Relaxed point defects in BaSr2Sc2O5Cu2Se2 (I4/mmm)

Each is one defect in a periodic cell, named by the atoms that it adds and removes. Nearby atoms may have rearranged, and its site needn't be the most stable one. Unless it was free, the lattice is the bulk crystal's, which may come from another functional.

One Sr vacancy (Ba9Cu18O45Sc18Se18Sr17, charge -2), relaxed in r2SCAN:
125
Lattice="12.3779 0 0 0 12.3779 0 6.1889 6.1889 13.3715" pbc="T T T"
Sc 4.127 4.126 1.993
Sc 8.254 4.125 1.99
Sc 12.379 4.13 2.002
Sc 4.126 8.254 1.99
Sc 8.253 8.253 1.989
Sc 12.379 8.251 2.001
Sc 4.131 12.378 2.001
Sc 8.251 12.379 1.999
Sc 12.38 12.38 1.994
O 4.127 2.059 2.3
O 8.257 2.059 2.299
O 12.379 2.065 2.28
O 2.06 4.128 2.3
O 6.191 4.116 2.274
O 10.32 4.127 2.297
O 4.115 6.191 2.275
O 8.27 6.19 2.273
O 12.38 6.192 2.311
O 2.059 8.256 2.299
O 6.19 8.268 2.272
O 10.32 8.255 2.294
O 4.126 10.32 2.297
O 8.258 10.32 2.296
O 12.379 10.316 2.278
O 2.066 12.376 2.281
O 6.192 12.377 2.313
O 10.316 12.376 2.278
Sr 6.192 6.192 3.724
Sr 2.063 2.063 3.773
Sr 6.192 2.061 3.784
Sr 10.318 2.062 3.775
Sr 2.06 6.193 3.788
Sr 10.322 6.193 3.788
Sr 2.063 10.317 3.778
Sr 6.191 10.321 3.787
Sr 10.318 10.316 3.779
Se 4.135 4.134 5.233
Se 8.246 4.133 5.231
Se 4.133 8.245 5.23
Se 8.245 8.242 5.225
Se 12.379 12.377 5.199
Se 12.378 4.111 5.27
Se 12.378 8.273 5.268
Se 4.112 12.376 5.272
Se 8.273 12.377 5.266
Cu 6.195 4.143 6.668
Cu 10.299 4.067 6.715
Cu 14.457 4.062 6.708
Cu 4.142 6.194 6.668
Cu 8.223 6.188 6.676
Cu 12.373 6.197 6.68
Cu 6.191 8.224 6.675
Cu 10.287 8.315 6.714
Cu 14.454 8.312 6.713
Cu 4.067 10.292 6.716
Cu 8.314 10.284 6.713
Cu 12.377 10.396 6.73
Cu 6.2 12.377 6.678
Cu 10.398 12.379 6.731
Cu 14.354 12.375 6.727
Cu 12.374 14.354 6.726
Cu 4.062 14.457 6.707
Cu 8.311 14.454 6.713
Se 6.186 6.19 8.129
Se 10.308 6.192 8.102
Se 14.444 6.187 8.095
Se 6.192 10.31 8.099
Se 6.187 14.445 8.095
Se 10.338 10.338 8.164
Se 14.419 10.335 8.162
Se 10.334 14.421 8.164
Se 14.419 14.42 8.159
Sr 8.257 8.256 9.573
Sr 12.378 8.277 9.586
Sr 16.501 8.256 9.571
Sr 8.278 12.379 9.59
Sr 16.48 12.377 9.592
Sr 8.256 16.502 9.574
Sr 12.379 16.481 9.59
Sr 16.502 16.503 9.574
O 14.465 8.24 11.049
O 8.24 14.468 11.05
O 8.246 6.193 11.075
O 12.377 6.193 11.06
O 16.511 6.193 11.075
O 6.19 8.246 11.075
O 10.29 8.241 11.052
O 8.241 10.29 11.051
O 16.52 10.288 11.05
O 6.19 12.378 11.06
O 16.519 14.468 11.051
O 6.19 16.511 11.075
O 10.289 16.52 11.051
O 14.467 16.52 11.051
Sc 10.312 6.192 11.343
Sc 14.442 6.192 11.341
O 12.38 10.182 11.305
Sc 6.192 10.314 11.342
Sc 10.342 10.343 11.327
Sc 14.419 10.341 11.326
O 10.184 12.38 11.304
O 14.572 12.379 11.307
Sc 6.192 14.443 11.341
Sc 10.34 14.419 11.327
Sc 14.417 14.419 11.326
O 12.378 14.576 11.307
Sc 6.19 6.19 11.352
Ba 12.378 12.381 13.155
Ba 8.266 8.264 13.339
Ba 12.38 8.281 13.34
Ba 16.493 8.265 13.338
Ba 8.285 12.379 13.335
Ba 16.477 12.377 13.333
Ba 8.264 16.496 13.334
Ba 12.379 16.477 13.337
Ba 16.496 16.496 13.334
O 6.191 6.191 13.36
O 10.314 6.191 13.361
O 14.444 6.191 13.36
O 6.191 10.314 13.361
O 10.262 10.261 13.367
O 14.497 10.259 13.365
O 6.192 14.444 13.361
O 10.258 14.5 13.365
O 14.498 14.498 13.365

One Cu vacancy (Ba9Cu17O45Sc18Se18Sr18, charge -1), relaxed in r2SCAN:
125
Lattice="12.3779 0 0 0 12.3779 0 6.1889 6.1889 13.3715" pbc="T T T"
O 0.001 0.006 -0.001
O 4.128 0.001 -0.001
Ba 2.062 2.062 0.015
Ba 10.318 2.065 0.016
O 0.002 4.12 -0.001
O 4.129 4.125 0
Ba 2.063 6.192 0.001
Ba 2.064 10.312 0
Sc 4.125 4.125 2.019
Sc 8.256 4.124 2.017
Sc 12.378 4.128 2.024
Sc 4.126 8.252 2.012
Sc 8.254 8.252 2.011
Sc 12.379 8.252 2.008
Sc 4.124 12.38 2.018
Sc 8.256 12.379 2.016
Sc 12.379 12.377 2.023
O 12.377 6.193 2.247
O 12.379 10.312 2.249
O 4.124 2.064 2.293
O 8.256 2.063 2.291
O 12.38 2.064 2.287
O 2.064 4.122 2.285
O 6.19 4.124 2.28
O 10.315 4.125 2.286
O 4.129 6.189 2.285
O 8.256 6.189 2.283
O 2.065 8.253 2.286
O 6.19 8.253 2.29
O 10.316 8.252 2.284
O 4.129 10.316 2.285
O 8.255 10.316 2.283
O 2.064 12.382 2.284
O 6.19 12.38 2.275
O 10.315 12.379 2.282
Sr 2.041 2.065 3.832
Sr 6.191 2.063 3.788
Sr 10.337 2.064 3.827
Sr 2.049 6.183 3.787
Sr 6.192 6.188 3.782
Sr 10.33 6.184 3.793
Sr 2.049 10.324 3.791
Sr 6.192 10.318 3.782
Sr 10.33 10.322 3.792
Se 4.131 4.129 5.25
Se 8.247 4.127 5.248
Se 12.378 4.157 5.233
Se 12.378 8.258 5.235
Se 4.133 12.375 5.233
Se 8.248 12.374 5.234
Se 12.378 12.359 5.233
Se 4.123 8.257 5.252
Se 8.257 8.257 5.253
Cu 6.191 4.146 6.679
Cu 10.354 4.13 6.676
Cu 14.399 4.137 6.683
Cu 4.15 6.189 6.681
Cu 8.234 6.184 6.68
Cu 12.392 6.178 6.668
Cu 6.189 8.226 6.683
Cu 10.342 8.226 6.686
Cu 14.413 8.225 6.686
Cu 4.146 10.347 6.681
Cu 8.228 10.342 6.684
Cu 12.373 10.351 6.675
Cu 6.189 12.38 6.683
Cu 10.354 12.391 6.687
Cu 14.405 12.388 6.685
Cu 4.143 14.42 6.697
Cu 8.236 14.415 6.698
Se 6.192 6.189 8.143
Se 10.31 6.192 8.128
Se 14.454 6.193 8.134
Se 6.189 10.311 8.13
Se 10.303 10.301 8.116
Se 14.45 10.302 8.116
Se 6.189 14.444 8.133
Se 10.286 14.444 8.107
Se 14.469 14.445 8.105
Sr 12.378 12.4 9.536
Sr 12.378 16.479 9.539
Sr 8.255 8.252 9.588
Sr 12.378 8.253 9.578
Sr 16.504 8.253 9.585
Sr 8.261 12.391 9.572
Sr 16.497 12.391 9.576
Sr 8.261 16.488 9.572
Sr 16.499 16.488 9.575
O 8.254 6.187 11.087
O 12.379 6.187 11.078
O 16.504 6.19 11.087
O 6.189 8.252 11.082
O 10.318 8.252 11.087
O 14.438 8.252 11.087
O 8.254 10.317 11.085
O 12.378 10.319 11.075
O 16.504 10.314 11.084
O 6.191 12.377 11.085
O 10.316 12.377 11.081
O 14.437 12.377 11.08
O 8.25 14.44 11.114
O 12.378 14.44 11.074
O 16.507 14.44 11.113
O 6.191 16.503 11.085
O 10.316 16.503 11.081
O 14.439 16.503 11.081
Sc 10.315 14.44 11.344
Sc 14.442 14.44 11.343
Sc 6.191 6.188 11.355
Sc 10.318 6.187 11.353
Sc 14.439 6.186 11.351
Sc 6.19 10.316 11.355
Sc 10.318 10.318 11.353
Sc 14.439 10.318 11.351
Sc 6.19 14.44 11.357
O 14.441 6.191 13.369
Ba 12.379 8.252 13.37
O 14.438 10.315 13.369
Ba 12.377 12.382 13.353
Ba 16.506 12.377 13.366
O 6.189 14.441 13.368
O 10.323 14.441 13.368
O 14.435 14.439 13.368
Ba 12.379 16.5 13.35
Ba 16.504 16.502 13.367

One Sc vacancy (Ba9Cu18O45Sc17Se18Sr18, charge -3), loosely relaxed in r2SCAN:
125
Lattice="12.3779 0 0 0 12.3779 0 6.1889 6.1889 13.3715" pbc="T T T"
O 4.155 4.157 0.002
O 8.224 4.153 0.002
Ba 6.188 6.191 0.021
O 4.153 8.224 0.002
O 8.224 8.226 0
Ba 1.881 1.885 0.193
Ba 10.487 1.886 0.192
Ba 1.882 10.491 0.193
Ba 10.488 10.491 0.195
Sc 4.117 4.118 2.015
Sc 8.26 4.118 2.014
Sc 12.376 4.169 2.012
Sc 12.376 8.209 2.011
Sc 4.116 8.261 2.014
Sc 8.26 8.261 2.012
Sc 4.167 12.377 2.011
Sc 8.206 12.377 2.012
O 12.379 2.213 2.238
O 12.379 10.164 2.239
O 2.211 12.379 2.238
O 10.161 12.378 2.238
O 4.16 2.08 2.284
O 8.215 2.08 2.287
O 6.189 4.141 2.307
O 2.078 4.16 2.285
O 10.298 4.159 2.285
O 4.141 6.19 2.309
O 8.236 6.19 2.308
O 2.078 8.215 2.288
O 6.189 8.236 2.309
O 10.298 8.217 2.289
O 4.16 10.299 2.286
O 8.217 10.299 2.29
O 12.379 6.189 2.412
O 6.187 12.379 2.412
Sr 1.95 1.951 3.681
Sr 10.428 1.95 3.679
Sr 1.949 10.43 3.679
Sr 10.429 10.43 3.678
Sr 6.186 2.079 3.793
Sr 2.078 6.187 3.793
Sr 6.187 6.188 3.775
Sr 10.301 6.186 3.791
Sr 6.186 10.302 3.792
Se 4.115 4.116 5.247
Se 8.263 4.111 5.256
Se 12.385 4.113 5.254
Se 4.112 8.264 5.253
Se 8.262 8.262 5.253
Se 12.377 8.266 5.255
Se 4.113 12.382 5.252
Se 8.264 12.376 5.256
Se 12.383 12.381 5.333
Cu 10.348 4.135 6.669
Cu 14.423 4.135 6.67
Cu 6.189 4.15 6.673
Cu 4.149 6.19 6.671
Cu 8.218 6.187 6.675
Cu 12.375 6.191 6.68
Cu 6.186 8.221 6.675
Cu 10.339 8.238 6.673
Cu 14.413 8.238 6.676
Cu 4.132 10.345 6.668
Cu 8.233 10.337 6.675
Cu 12.378 10.316 6.713
Cu 6.188 12.375 6.681
Cu 10.317 12.379 6.71
Cu 14.447 12.376 6.716
Cu 4.131 14.421 6.666
Cu 8.233 14.411 6.678
Cu 12.376 14.445 6.716
Se 6.184 6.187 8.132
Se 10.306 6.187 8.115
Se 14.445 6.186 8.117
Se 6.182 10.307 8.117
Se 10.3 10.305 8.137
Se 14.449 10.305 8.141
Se 6.179 14.446 8.116
Se 10.303 14.45 8.139
Se 14.451 14.451 8.138
Sr 8.264 8.267 9.61
Sr 12.377 8.254 9.585
Sr 16.485 8.267 9.606
Sr 8.25 12.38 9.585
Sr 12.375 12.377 9.617
Sr 16.498 12.38 9.582
Sr 8.264 16.488 9.606
Sr 12.377 16.501 9.582
Sr 16.486 16.488 9.604
O 8.274 6.187 11.023
O 12.375 6.189 11.039
O 16.476 6.188 11.021
O 6.184 8.276 11.022
O 6.184 12.377 11.039
O 6.185 16.479 11.021
O 10.337 8.255 11.053
O 14.415 8.254 11.055
O 8.252 10.341 11.054
O 12.376 10.317 11.089
O 16.501 10.341 11.053
O 10.313 12.379 11.087
O 14.437 12.379 11.089
O 8.251 14.419 11.054
O 12.376 14.441 11.088
O 16.5 14.418 11.052
O 10.337 16.504 11.053
O 14.414 16.503 11.052
Sc 6.186 6.189 11.254
Sc 10.312 6.191 11.362
Sc 14.437 6.19 11.361
Sc 6.187 10.314 11.363
Sc 10.299 10.302 11.375
Sc 14.454 10.302 11.374
Sc 6.187 14.44 11.361
Sc 10.299 14.457 11.374
Sc 14.453 14.457 11.372
O 6.185 6.188 13.175
O 10.384 6.188 13.358
O 14.369 6.189 13.359
Ba 12.376 8.276 13.366
O 6.186 10.386 13.359
Ba 8.274 12.379 13.367
Ba 16.477 12.38 13.367
O 6.188 14.371 13.358
Ba 12.376 16.479 13.367

One interstitial O atom (Ba9Cu18O46Sc18Se18Sr18, charge -2), relaxed in r2SCAN:
127
Lattice="12.3779 0 0 0 12.3779 0 6.1889 6.1889 13.3715" pbc="T T T"
O 4.128 0.04 0.002
O 4.126 4.09 0.001
Ba 2.041 10.269 0.049
Ba 6.21 10.274 0.047
Ba 2.038 6.238 0.051
Ba 6.206 6.233 0.053
O 10.311 8.254 0.801
Sc 8.604 8.253 1.935
Sc 12.018 8.253 1.933
Sc 4.126 4.142 2.017
Sc 8.254 4.125 1.987
Sc 12.374 4.126 1.988
Sc 4.127 8.251 2.015
Sc 4.127 12.364 2.019
Sc 8.254 12.384 1.988
Sc 12.374 12.382 1.99
O 8.332 6.18 2.245
O 12.294 6.182 2.247
O 8.332 10.326 2.244
O 12.294 10.325 2.247
O 4.127 2.065 2.298
O 8.218 2.066 2.303
O 12.413 2.065 2.299
O 10.314 4.043 2.256
O 2.057 4.144 2.286
O 6.194 4.144 2.286
O 4.125 6.188 2.283
O 2.057 8.251 2.295
O 6.197 8.253 2.293
O 4.127 10.316 2.28
O 2.057 12.36 2.282
O 6.195 12.36 2.284
O 10.314 12.463 2.254
O 10.31 8.255 3.19
Sr 2.002 6.26 3.733
Sr 6.248 6.259 3.732
Sr 2.003 10.245 3.733
Sr 6.249 10.244 3.735
Sr 2.069 2.064 3.772
Sr 6.185 2.064 3.772
Sr 10.314 2.065 3.766
Sr 10.311 6.079 3.897
Sr 10.311 10.427 3.903
Se 4.127 4.14 5.226
Se 12.399 4.109 5.235
Se 4.122 12.36 5.206
Se 8.243 12.389 5.235
Se 12.394 12.39 5.225
Se 8.244 4.103 5.251
Se 4.122 8.257 5.259
Se 8.181 8.25 5.413
Se 12.453 8.255 5.393
Cu 10.348 4.145 6.682
Cu 6.187 4.159 6.671
Cu 14.438 4.157 6.674
Cu 8.22 6.13 6.726
Cu 12.388 6.139 6.729
Cu 4.142 6.185 6.671
Cu 6.134 8.224 6.721
Cu 10.337 8.224 6.683
Cu 14.48 8.227 6.723
Cu 4.149 10.345 6.671
Cu 8.222 10.372 6.723
Cu 12.395 10.375 6.735
Cu 6.182 12.353 6.653
Cu 10.338 12.38 6.685
Cu 14.429 12.358 6.664
Cu 4.12 14.417 6.652
Cu 8.224 14.414 6.687
Cu 12.376 14.421 6.682
Se 10.312 6.172 8.141
Se 10.313 10.335 8.125
Se 14.467 10.337 8.147
Se 6.168 14.439 8.085
Se 10.309 14.448 8.08
Se 14.443 14.441 8.082
Se 6.168 6.165 8.172
Se 14.462 6.167 8.16
Se 6.173 10.336 8.157
Sr 8.274 8.256 9.55
Sr 12.357 8.257 9.551
Sr 16.503 8.257 9.56
Sr 8.256 12.383 9.577
Sr 12.374 12.383 9.578
Sr 16.5 12.4 9.57
Sr 8.256 16.501 9.577
Sr 12.374 16.503 9.581
Sr 16.5 16.485 9.572
O 8.263 6.205 11.049
O 6.205 8.256 11.023
O 14.425 8.255 11.018
O 8.263 10.304 11.046
O 12.37 10.305 11.048
O 8.274 14.444 10.951
O 12.354 14.443 10.953
O 16.501 14.444 11.02
O 12.37 6.207 11.051
O 16.505 6.223 11.053
O 10.315 8.254 11.064
O 16.505 10.288 11.051
O 6.192 12.367 11.059
O 10.314 12.376 11.077
O 14.434 12.366 11.062
O 6.192 16.521 11.058
O 10.314 16.51 11.077
O 14.434 16.522 11.061
Sc 6.213 6.206 11.313
Sc 14.421 6.207 11.313
Sc 6.213 10.305 11.314
Sc 14.421 10.303 11.313
Sc 10.314 14.443 11.335
Sc 10.316 6.184 11.362
Sc 10.316 10.325 11.362
Sc 6.208 14.444 11.368
Sc 14.418 14.445 11.367
Ba 16.506 12.213 13.221
Ba 16.506 16.675 13.217
O 6.212 6.248 13.34
O 14.42 6.25 13.339
Ba 16.505 8.254 13.347
O 6.21 10.26 13.34
O 14.421 10.261 13.339
O 6.554 14.446 13.294
O 14.072 14.442 13.293
Ba 8.264 8.255 13.361
Ba 12.369 8.255 13.36
O 10.316 14.441 13.353

One interstitial Se atom (Ba9Cu18O45Sc18Se19Sr18, charge -2), loosely relaxed in r2SCAN:
127
Lattice="12.3779 0 0 0 12.3779 0 6.1889 6.1889 13.3715" pbc="T T T"
Ba 6.235 6.209 0.03
Ba 6.231 10.318 0.041
O 10.436 8.241 1.82
Sc 12.448 4.109 1.936
Sc 12.464 8.275 1.918
Sc 4.186 4.149 2.007
Sc 8.278 4.12 1.977
Sc 4.183 8.267 1.989
Sc 8.355 8.251 1.974
Sc 4.192 12.376 2.008
Sc 8.287 12.402 1.987
Sc 12.429 12.413 1.953
O 8.316 6.16 2.099
O 4.193 2.073 2.241
O 2.121 4.117 2.246
O 10.37 4.089 2.201
O 12.484 6.186 2.169
O 2.133 8.274 2.229
O 6.249 8.267 2.25
O 4.19 10.329 2.234
O 12.44 10.348 2.227
O 8.345 10.353 2.16
O 2.116 12.402 2.241
O 10.367 12.442 2.235
O 8.284 2.073 2.328
O 12.448 2.074 2.275
O 6.236 4.148 2.312
O 4.193 6.202 2.289
O 6.242 12.367 2.31
Sr 10.476 6.129 3.609
Sr 2.119 2.057 3.743
Sr 2.12 6.205 3.732
Sr 2.097 10.354 3.72
Sr 10.445 10.415 3.707
Sr 6.239 2.069 3.767
Sr 10.354 2.094 3.761
Sr 6.31 6.266 3.811
Sr 6.344 10.258 3.835
Se 8.839 8.216 4.564
Se 4.032 8.407 4.998
Se 4.125 4.04 5.147
Se 12.411 4.155 5.171
Se 12.555 8.273 5.175
Se 4.178 12.375 5.205
Se 12.459 12.422 5.208
Se 8.267 4.228 5.281
Se 8.325 12.429 5.261
Cu 8.66 6.515 6.369
Cu 10.515 8.336 6.503
Cu 10.384 4.297 6.614
Cu 12.239 6.256 6.606
Cu 12.333 10.353 6.646
Cu 12.334 14.497 6.643
Cu 6.134 3.96 6.655
Cu 14.365 3.977 6.653
Cu 14.768 8.074 6.739
Cu 4.131 10.271 6.741
Cu 14.537 12.267 6.662
Cu 10.441 12.38 6.687
Cu 6.219 12.47 6.71
Cu 4.16 14.373 6.678
Cu 8.122 14.514 6.669
Cu 5.167 7.577 6.781
Cu 8.003 10.579 6.791
Cu 3.82 5.638 6.872
Se 7.256 8.365 6.999
Se 10.293 14.49 8.046
Se 14.276 6.138 8.145
Se 10.303 10.326 8.077
Se 14.39 10.27 8.101
Se 14.425 14.391 8.099
Se 10.342 6.226 8.164
Se 6.148 14.452 8.21
Se 5.864 5.816 8.264
Se 5.935 10.722 8.383
Sr 8.243 16.543 9.526
Sr 12.355 8.275 9.551
Sr 16.517 8.269 9.589
Sr 8.253 12.404 9.567
Sr 12.353 12.368 9.557
Sr 12.339 16.511 9.574
Sr 8.267 8.272 9.651
Sr 16.406 12.463 9.664
Sr 16.411 16.432 9.688
O 6.176 8.262 11.047
O 14.423 8.259 11.021
O 12.355 14.446 10.996
O 8.279 14.472 10.988
O 8.255 6.19 11.074
O 12.366 6.212 11.069
O 10.336 8.269 11.132
O 8.266 10.346 11.088
O 12.37 10.318 11.051
O 10.313 12.392 11.051
O 14.382 12.378 11.113
O 6.187 16.514 11.12
O 10.311 16.519 11.071
O 14.379 16.516 11.103
O 16.471 6.202 11.161
O 16.478 10.328 11.155
O 6.208 12.416 11.226
O 16.488 14.447 11.188
Sc 6.169 6.189 11.31
Sc 14.424 10.306 11.348
Sc 6.182 10.351 11.294
Sc 6.232 14.465 11.336
Sc 10.322 14.454 11.327
Sc 10.328 6.196 11.353
Sc 14.42 6.213 11.352
Sc 10.329 10.343 11.355
Sc 14.383 14.449 11.364
O 6.231 6.236 13.332
Ba 8.291 8.264 13.333
Ba 12.37 8.259 13.343
Ba 16.532 8.27 13.323
O 14.403 10.235 13.348
O 6.242 10.263 13.323
Ba 8.268 12.384 13.334
Ba 16.532 12.4 13.311
O 10.351 14.437 13.336
O 6.408 14.506 13.309
O 14.337 14.463 13.318
Ba 8.294 16.533 13.319
Ba 16.529 16.494 13.346
O 10.36 6.197 13.363
O 14.41 6.266 13.358
O 10.364 10.351 13.364

One interstitial Se atom (Ba9Cu18O45Sc18Se19Sr18, charge -1, atomic moments summing to 0.7 μB), relaxed in r2SCAN:
127
Lattice="12.3779 0 0 0 12.3779 0 6.1889 6.1889 13.3715" pbc="T T T"
Ba 6.223 6.2 0.002
Ba 6.216 10.32 0.028
Sc 12.45 4.098 1.928
Sc 12.452 8.268 1.935
Sc 4.173 4.138 1.992
Sc 8.273 4.115 1.97
Sc 8.327 8.244 1.97
O 10.413 8.248 1.953
Sc 4.177 8.264 1.989
Sc 4.18 12.377 2.001
Sc 8.278 12.392 1.994
Sc 12.425 12.406 1.957
O 8.307 6.158 2.11
O 4.185 2.069 2.248
O 10.367 4.078 2.188
O 12.481 6.177 2.162
O 2.125 8.268 2.219
O 4.187 10.326 2.235
O 8.327 10.337 2.211
O 12.434 10.34 2.23
O 2.11 12.392 2.246
O 10.36 12.421 2.234
O 8.278 2.067 2.309
O 12.441 2.067 2.272
O 2.115 4.114 2.251
O 6.227 4.14 2.292
O 4.185 6.195 2.272
O 6.245 8.259 2.274
O 6.231 12.365 2.301
Sr 10.491 6.087 3.602
Sr 2.115 2.051 3.742
Sr 10.355 2.085 3.749
Sr 2.115 6.192 3.728
Sr 2.093 10.351 3.722
Sr 10.43 10.389 3.707
Sr 6.226 2.07 3.759
Sr 6.281 6.227 3.773
Sr 6.315 10.271 3.833
Se 8.84 8.129 4.629
Se 4.016 8.375 5.003
Se 4.145 4.048 5.159
Se 12.419 4.141 5.186
Se 12.552 8.257 5.178
Se 4.171 12.365 5.223
Se 12.437 12.402 5.208
Se 8.307 12.478 5.205
Se 8.265 4.22 5.279
Cu 8.672 6.464 6.407
Cu 14.412 4.012 6.649
Cu 10.389 4.212 6.623
Cu 12.268 6.222 6.622
Cu 10.592 8.284 6.595
Cu 12.34 10.355 6.642
Cu 12.34 14.459 6.644
Cu 6.156 4.052 6.696
Cu 14.74 8.102 6.734
Cu 14.513 12.28 6.675
Cu 10.409 12.376 6.701
Cu 6.213 12.472 6.719
Cu 4.151 14.377 6.685
Cu 8.127 14.516 6.677
Cu 3.898 5.695 6.846
Cu 5.24 7.678 6.786
Se 7.344 8.565 6.776
Cu 4.101 10.271 6.752
Cu 8.16 10.773 6.833
Se 14.314 6.146 8.134
Se 10.314 10.316 8.088
Se 14.383 10.274 8.112
Se 14.424 14.405 8.097
Se 10.291 14.473 8.062
Se 10.33 6.208 8.153
Se 6.151 14.472 8.192
Se 5.946 5.959 8.267
Se 5.956 10.651 8.354
Sr 8.238 8.265 9.585
Sr 12.359 8.269 9.564
Sr 16.473 8.266 9.626
Sr 8.245 12.414 9.597
Sr 12.356 12.374 9.564
Sr 16.425 12.443 9.649
Sr 8.246 16.533 9.55
Sr 12.349 16.504 9.576
Sr 16.438 16.464 9.664
O 6.172 8.262 11.035
O 14.412 8.255 11.049
O 12.361 14.447 11.014
O 8.271 14.471 11.025
O 8.249 6.2 11.06
O 12.362 6.208 11.063
O 10.31 8.265 11.09
O 8.257 10.332 11.061
O 12.363 10.318 11.052
O 10.309 12.391 11.057
O 14.395 12.383 11.108
O 6.184 16.517 11.102
O 10.308 16.518 11.066
O 14.392 16.514 11.088
O 16.469 6.201 11.153
O 16.473 10.328 11.151
O 6.194 12.413 11.19
O 16.488 14.45 11.158
Sc 6.17 6.194 11.314
Sc 10.318 6.198 11.345
Sc 6.181 10.341 11.295
Sc 10.317 10.333 11.341
Sc 14.417 10.312 11.35
Sc 6.216 14.466 11.339
Sc 10.324 14.455 11.335
Sc 14.415 6.2 11.36
Sc 14.397 14.454 11.359
O 6.228 6.229 13.333
Ba 8.286 8.255 13.323
Ba 12.373 8.256 13.342
Ba 16.519 8.263 13.337
O 14.4 10.247 13.346
O 6.245 10.263 13.316
Ba 8.266 12.389 13.335
Ba 16.528 12.399 13.324
O 10.36 14.441 13.342
O 6.335 14.497 13.32
O 14.365 14.469 13.327
Ba 8.286 16.523 13.325
O 10.347 6.201 13.356
O 14.408 6.233 13.363
O 10.345 10.334 13.352
Ba 16.525 16.495 13.352

One interstitial Se atom (Ba9Cu18O45Sc18Se19Sr18, charge -3, atomic moments summing to 0.7 μB), loosely relaxed in r2SCAN:
127
Lattice="12.3779 0 0 0 12.3779 0 6.1889 6.1889 13.3715" pbc="T T T"
Ba 6.219 6.208 0.029
Ba 6.216 10.307 0.044
O 10.439 8.236 1.788
Sc 12.456 4.095 1.939
Sc 12.46 8.27 1.91
Sc 4.186 4.129 1.992
Sc 8.272 4.115 1.981
Sc 8.366 8.245 1.972
Sc 4.187 8.258 1.975
Sc 4.189 12.376 1.991
Sc 8.28 12.392 1.99
Sc 12.442 12.409 1.952
O 8.327 6.153 2.112
O 2.122 8.261 2.137
O 4.182 10.336 2.143
O 10.372 4.07 2.196
O 4.191 6.173 2.174
O 12.484 6.175 2.166
O 6.272 8.258 2.188
O 8.353 10.347 2.176
O 12.445 10.344 2.23
O 10.37 12.439 2.226
O 4.203 2.061 2.283
O 8.279 2.064 2.328
O 12.454 2.064 2.282
O 2.124 4.099 2.252
O 6.234 4.138 2.317
O 2.121 12.399 2.251
O 6.239 12.358 2.317
Sr 10.493 6.103 3.613
Sr 2.134 6.195 3.713
Sr 2.122 10.326 3.71
Sr 10.462 10.426 3.711
Sr 2.133 2.049 3.751
Sr 6.237 2.061 3.783
Sr 10.359 2.081 3.755
Sr 6.306 6.285 3.826
Sr 6.345 10.218 3.852
Se 8.94 8.203 4.563
Se 4.067 8.291 4.738
Se 4.146 4.062 5.202
Se 12.428 4.136 5.18
Se 12.621 8.269 5.215
Se 4.183 12.306 5.238
Se 8.327 12.43 5.248
Se 12.46 12.417 5.213
Se 8.279 4.218 5.277
Cu 8.656 6.52 6.367
Cu 10.554 8.326 6.501
Cu 10.395 4.302 6.6
Cu 12.247 6.249 6.613
Cu 12.324 10.351 6.645
Cu 6.168 4.057 6.715
Cu 14.412 4.053 6.689
Cu 14.529 12.278 6.687
Cu 10.434 12.374 6.686
Cu 6.211 12.471 6.708
Cu 4.155 14.336 6.668
Cu 8.118 14.51 6.665
Cu 12.333 14.494 6.655
Cu 14.955 8.136 6.838
Cu 7.984 10.584 6.79
Cu 3.874 5.777 6.886
Cu 4.971 7.901 6.889
Se 7.179 8.357 6.856
Cu 4.098 10.25 6.911
Se 10.28 14.485 8.049
Se 10.267 10.309 8.06
Se 14.426 14.402 8.095
Se 14.245 6.106 8.178
Se 10.318 6.221 8.153
Se 14.318 10.329 8.162
Se 6.146 14.457 8.195
Se 5.916 5.878 8.322
Se 6.008 10.735 8.441
Sr 12.35 8.27 9.545
Sr 8.227 16.543 9.531
Sr 8.198 8.268 9.56
Sr 16.494 8.263 9.638
Sr 8.253 12.409 9.577
Sr 12.342 12.371 9.569
Sr 12.332 16.509 9.584
Sr 16.412 12.448 9.653
Sr 16.422 16.452 9.664
O 12.356 14.447 10.996
O 8.274 14.472 10.984
O 8.246 6.196 11.064
O 12.351 6.214 11.081
O 6.175 8.262 11.076
O 10.308 8.266 11.07
O 14.399 8.256 11.059
O 8.26 10.334 11.082
O 12.356 10.311 11.064
O 10.304 12.384 11.055
O 14.383 12.382 11.122
O 10.299 16.524 11.07
O 14.38 16.511 11.118
O 16.462 6.189 11.19
O 16.47 10.339 11.173
O 16.486 14.445 11.164
O 6.181 16.506 11.16
Sc 6.167 6.181 11.301
Sc 10.31 6.207 11.337
Sc 10.314 10.323 11.34
Sc 14.411 10.311 11.348
Sc 6.184 10.354 11.299
O 6.204 12.418 11.263
Sc 6.227 14.461 11.337
Sc 10.32 14.453 11.315
Sc 14.407 6.201 11.354
Sc 14.388 14.449 11.359
O 6.24 6.234 13.335
O 10.345 6.243 13.347
Ba 8.271 8.259 13.288
Ba 12.377 8.255 13.329
Ba 16.528 8.261 13.326
O 6.246 10.251 13.331
O 10.353 10.287 13.35
Ba 8.279 12.393 13.335
Ba 16.535 12.39 13.316
O 10.36 14.437 13.301
O 6.393 14.503 13.305
O 14.353 14.458 13.314
Ba 8.3 16.513 13.322
Ba 16.532 16.496 13.342
O 14.397 6.254 13.363
O 14.395 10.238 13.353
